Relaxed structures: P4/nmm LaOBr(001) on Fd-3m Si(110)

6 cells of LaOBr(001) on 5 of Si(110), with [120] along [1-11]; the film is strained by +3.6% and −2.3% in the plane and −0.6% along its normal. The learned potential PET-MAD placed the film on the substrate, for up to three pairs of terminations. DFT then relaxed up to 6 Å on each side of the interface, with the rest of the substrate held and the rest of the film rigid, and the same atoms of each slab alone.

The interface (36 Br, 10 H, 36 La, 36 O and 120 Si atoms), relaxed in r2SCAN+rVV10:
238
Lattice="-7.6806 5.431 0 -3.8403 -10.862 0 0 0 60.48" pbc="T T F"
H -3.832 -8.639 7.536
H -9.589 -6.282 7.536
H -5.749 -6.282 7.536
H -7.672 -3.208 7.536
H -3.832 -3.208 7.536
H -9.589 -0.851 7.536
H -5.749 -0.851 7.536
H -1.909 -0.851 7.536
H -7.672 2.223 7.536
H -3.832 2.223 7.536
Si -3.832 -9.507 8.753
Si -9.593 -5.411 8.752
Si -5.753 -5.411 8.752
Si -1.913 -5.411 8.752
Si -7.672 -4.076 8.753
Si -3.832 -4.076 8.753
Si -5.753 0.02 8.752
Si -1.913 0.02 8.752
Si -7.672 1.355 8.753
Si -3.832 1.355 8.753
Si -7.675 -8.139 10.652
Si -3.834 -8.139 10.652
Si -9.594 -6.785 10.651
Si -5.754 -6.785 10.651
Si -7.675 -2.708 10.652
Si -3.834 -2.708 10.652
Si -9.594 -1.354 10.651
Si -5.754 -1.354 10.651
Si -1.913 -1.354 10.651
Si -7.675 2.723 10.652
Si -3.836 -9.503 12.565
Si -9.598 -5.427 12.566
Si -5.758 -5.427 12.566
Si -1.918 -5.427 12.566
Si -7.677 -4.072 12.565
Si -3.836 -4.072 12.565
Si -5.758 0.004 12.566
Si -1.918 0.004 12.566
Si -7.677 1.359 12.565
Si -3.836 1.359 12.565
Si -3.84 -8.147 14.479
Si -5.76 -6.789 14.479
Si -7.681 -2.716 14.479
Si -3.84 -2.716 14.479
Si -9.601 -1.358 14.479
Si -5.76 -1.358 14.479
Si -1.92 -1.358 14.479
Si -7.681 2.716 14.479
Si -3.84 2.716 14.479
Si -5.76 4.073 14.479
Si -3.84 -9.504 16.4
Si -9.601 -5.431 16.4
Si -5.76 -5.431 16.4
Si -1.92 -5.431 16.4
Si -7.681 -4.073 16.4
Si -3.84 -4.073 16.4
Si -5.76 0 16.4
Si -1.92 0 16.4
Si -7.681 1.358 16.4
Si -3.84 1.358 16.4
Si -3.84 -8.147 18.32
Si -5.76 -6.789 18.32
Si -7.681 -2.716 18.32
Si -3.84 -2.716 18.32
Si -9.601 -1.358 18.32
Si -5.76 -1.358 18.32
Si -1.92 -1.358 18.32
Si -7.681 2.716 18.32
Si -3.84 2.715 18.32
Si -5.76 4.073 18.32
Si -3.84 -9.504 20.24
Si -9.601 -5.431 20.24
Si -5.76 -5.431 20.24
Si -1.92 -5.431 20.24
Si -7.681 -4.073 20.24
Si -3.84 -4.073 20.24
Si -5.76 0 20.24
Si -1.92 0 20.24
Si -7.681 1.358 20.24
Si -3.84 1.358 20.24
Si -3.84 -8.147 22.16
Si -5.76 -6.789 22.16
Si -7.681 -2.716 22.16
Si -3.84 -2.716 22.16
Si -9.601 -1.358 22.16
Si -5.76 -1.358 22.16
Si -1.92 -1.358 22.16
Si -7.681 2.716 22.16
Si -3.84 2.715 22.16
Si -5.76 4.073 22.16
Si -3.84 -9.504 24.08
Si -9.601 -5.431 24.08
Si -5.76 -5.431 24.08
Si -1.92 -5.431 24.08
Si -7.681 -4.073 24.08
Si -3.84 -4.073 24.08
Si -5.76 0 24.08
Si -1.92 0 24.08
Si -7.681 1.358 24.08
Si -3.84 1.358 24.08
Si -3.85 -8.112 25.974
Si -9.593 -6.762 26.019
Si -5.775 -6.774 26.024
Si -3.852 -2.757 26.025
Si -7.67 -2.736 26.029
Si -9.58 -1.365 25.99
Si -5.754 -1.371 25.993
Si -1.923 -1.397 25.983
Si -7.658 2.721 25.996
Si -3.841 2.711 26.013
Si -3.87 -9.481 27.892
Si -9.595 -5.323 27.916
Si -5.777 -0.01 27.931
Si -1.895 -0.019 27.905
Si -9.563 0.067 27.871
Si -3.825 1.288 27.921
Si -7.631 1.425 27.944
Si -5.784 -5.502 28.012
Si -3.867 -4.099 27.968
Si -7.649 -4.003 28.03
Si -1.891 -1.838 29.32
Si -3.977 -7.76 29.446
Si -5.765 -1.804 29.41
Si -9.465 -1.666 29.384
Si -5.893 3.761 29.39
Si -7.573 -7.848 29.461
Si -3.814 -2.931 30.02
Si -7.679 2.459 30.078
Si -5.806 -6.518 30.205
Si -7.664 -2.926 30.188
Br -9.239 -5.746 32.699
Br -3.407 1.499 32.671
Br -3.339 -7.554 32.819
Br -7.203 -0.287 32.777
Br -5.313 -3.9 32.933
Br -1.545 -2.014 32.9
La -6.276 -6.627 34.302
La -8.185 -3.004 34.31
La -6.28 2.43 34.33
La -4.35 -10.243 34.367
La -2.436 -4.806 34.358
La -4.358 -1.183 34.371
O -5.323 -8.425 35.503
O -8.192 -7.53 35.474
O -4.348 -5.73 35.514
O -7.248 -4.828 35.499
O -10.105 -3.914 35.508
O -6.285 -2.091 35.531
O -9.149 -1.192 35.513
O -2.443 -0.265 35.542
O -5.314 0.633 35.521
O -8.196 1.526 35.511
O -7.227 4.238 35.529
O -3.389 -3.001 35.554
La -3.387 -7.527 36.695
La -9.145 -5.718 36.696
La -5.323 -3.915 36.69
La -1.474 -2.094 36.714
La -7.24 -0.288 36.706
La -3.398 1.539 36.711
Br -4.354 -10.242 38.183
Br -6.274 -6.621 38.183
Br -2.434 -4.811 38.183
Br -8.194 -3.001 38.183
Br -4.354 -1.19 38.183
Br -6.274 2.43 38.183
Br -3.396 -7.527 40.19
Br -9.156 -5.717 40.19
Br -5.316 -3.906 40.19
Br -1.476 -2.096 40.19
Br -7.236 -0.286 40.19
Br -3.396 1.525 40.19
La -4.356 -10.242 41.681
La -6.276 -6.621 41.681
La -2.436 -4.811 41.681
La -8.196 -3.001 41.681
La -4.356 -1.19 41.681
La -6.276 2.43 41.681
O -5.314 -8.431 42.868
O -8.197 -7.527 42.864
O -4.357 -5.717 42.864
O -7.234 -4.81 42.868
O -10.117 -3.907 42.864
O -3.394 -3 42.868
O -6.277 -2.096 42.864
O -9.155 -1.189 42.868
O -2.437 -0.286 42.864
O -5.314 0.621 42.868
O -8.197 1.524 42.864
O -7.234 4.242 42.868
La -3.393 -7.525 44.05
La -9.154 -5.715 44.05
La -5.314 -3.905 44.05
La -1.473 -2.094 44.05
La -7.234 -0.284 44.05
La -3.393 1.526 44.05
Br -4.354 -10.242 45.541
Br -6.274 -6.621 45.541
Br -2.434 -4.811 45.541
Br -8.194 -3.001 45.541
Br -4.354 -1.19 45.541
Br -6.274 2.43 45.541
Br -3.396 -7.527 47.549
Br -9.156 -5.717 47.549
Br -5.316 -3.906 47.549
Br -1.476 -2.096 47.549
Br -7.236 -0.286 47.549
Br -3.396 1.525 47.549
La -4.357 -10.239 49.032
La -6.277 -6.619 49.032
La -2.437 -4.809 49.032
La -8.197 -2.998 49.032
La -4.357 -1.188 49.032
La -6.277 2.433 49.032
O -5.312 -8.431 50.226
O -8.191 -7.524 50.22
O -4.351 -5.714 50.22
O -7.232 -4.81 50.226
O -10.111 -3.904 50.22
O -3.392 -3 50.226
O -6.271 -2.093 50.22
O -9.152 -1.189 50.226
O -2.43 -0.283 50.22
O -5.312 0.621 50.226
O -8.191 1.528 50.22
O -7.232 4.242 50.226
La -3.39 -7.523 51.407
La -9.151 -5.713 51.407
La -5.311 -3.902 51.407
La -1.47 -2.092 51.407
La -7.231 -0.282 51.407
La -3.39 1.529 51.407
Br -4.357 -10.24 52.989
Br -6.277 -6.619 52.989
Br -2.437 -4.809 52.989
Br -8.197 -2.999 52.989
Br -4.357 -1.188 52.989
Br -6.277 2.432 52.989

The strained slab of P4/nmm LaOBr(001) alone (36 Br, 36 La and 36 O atoms), relaxed in r2SCAN+rVV10:
108
Lattice="-7.6806 5.431 0 -3.8403 -10.862 0 0 0 33.6" pbc="T T F"
Br -3.384 -7.535 6.685
Br -9.145 -5.724 6.686
Br -5.303 -3.914 6.686
Br -1.462 -2.104 6.685
Br -7.225 -0.294 6.686
Br -3.385 1.517 6.685
La -4.341 -10.251 8.266
La -6.262 -6.63 8.266
La -2.422 -4.82 8.266
La -8.182 -3.009 8.267
La -4.342 -1.199 8.266
La -6.263 2.422 8.266
O -5.303 -8.441 9.45
O -8.183 -7.535 9.444
O -4.343 -5.725 9.444
O -7.223 -4.82 9.45
O -10.103 -3.915 9.444
O -3.382 -3.01 9.45
O -6.263 -2.104 9.444
O -9.143 -1.199 9.45
O -2.423 -0.294 9.443
O -5.303 0.611 9.45
O -8.183 1.516 9.444
O -7.223 4.232 9.449
La -3.383 -7.535 10.629
La -9.143 -5.725 10.629
La -5.303 -3.914 10.629
La -1.463 -2.104 10.629
La -7.223 -0.293 10.629
La -3.383 1.517 10.629
Br -4.343 -10.251 12.119
Br -6.264 -6.63 12.119
Br -2.423 -4.82 12.119
Br -8.184 -3.01 12.119
Br -4.343 -1.199 12.119
Br -6.264 2.421 12.119
Br -3.385 -7.536 14.126
Br -9.146 -5.726 14.126
Br -5.305 -3.915 14.126
Br -1.465 -2.105 14.126
Br -7.226 -0.295 14.126
Br -3.385 1.516 14.126
La -4.345 -10.251 15.617
La -6.266 -6.63 15.617
La -2.425 -4.82 15.617
La -8.186 -3.01 15.617
La -4.346 -1.199 15.617
La -6.266 2.421 15.617
O -5.304 -8.44 16.804
O -8.187 -7.536 16.801
O -4.347 -5.726 16.801
O -7.224 -4.819 16.804
O -10.107 -3.916 16.801
O -3.384 -3.009 16.804
O -6.267 -2.105 16.801
O -9.144 -1.198 16.804
O -2.426 -0.295 16.801
O -5.304 0.612 16.804
O -8.187 1.515 16.801
O -7.224 4.233 16.804
La -3.383 -7.534 17.987
La -9.144 -5.724 17.987
La -5.303 -3.914 17.987
La -1.463 -2.103 17.987
La -7.223 -0.293 17.987
La -3.383 1.518 17.987
Br -4.343 -10.251 19.478
Br -6.264 -6.63 19.478
Br -2.423 -4.82 19.478
Br -8.184 -3.01 19.478
Br -4.343 -1.199 19.478
Br -6.264 2.421 19.478
Br -3.385 -7.536 21.485
Br -9.146 -5.726 21.485
Br -5.305 -3.915 21.485
Br -1.465 -2.105 21.485
Br -7.226 -0.295 21.485
Br -3.385 1.516 21.485
La -4.346 -10.249 22.968
La -6.267 -6.628 22.968
La -2.426 -4.818 22.968
La -8.187 -3.007 22.968
La -4.346 -1.197 22.968
La -6.267 2.424 22.968
O -5.302 -8.44 24.163
O -8.18 -7.533 24.156
O -4.34 -5.723 24.156
O -7.222 -4.819 24.163
O -10.101 -3.913 24.156
O -3.381 -3.009 24.163
O -6.26 -2.102 24.156
O -9.142 -1.198 24.163
O -2.42 -0.292 24.156
O -5.302 0.612 24.163
O -8.18 1.518 24.156
O -7.222 4.233 24.163
La -3.38 -7.532 25.343
La -9.14 -5.722 25.343
La -5.3 -3.911 25.343
La -1.46 -2.101 25.343
La -7.22 -0.291 25.343
La -3.38 1.52 25.343
Br -4.346 -10.249 26.925
Br -6.266 -6.628 26.925
Br -2.426 -4.818 26.925
Br -8.187 -3.008 26.925
Br -4.346 -1.197 26.925
Br -6.266 2.423 26.925
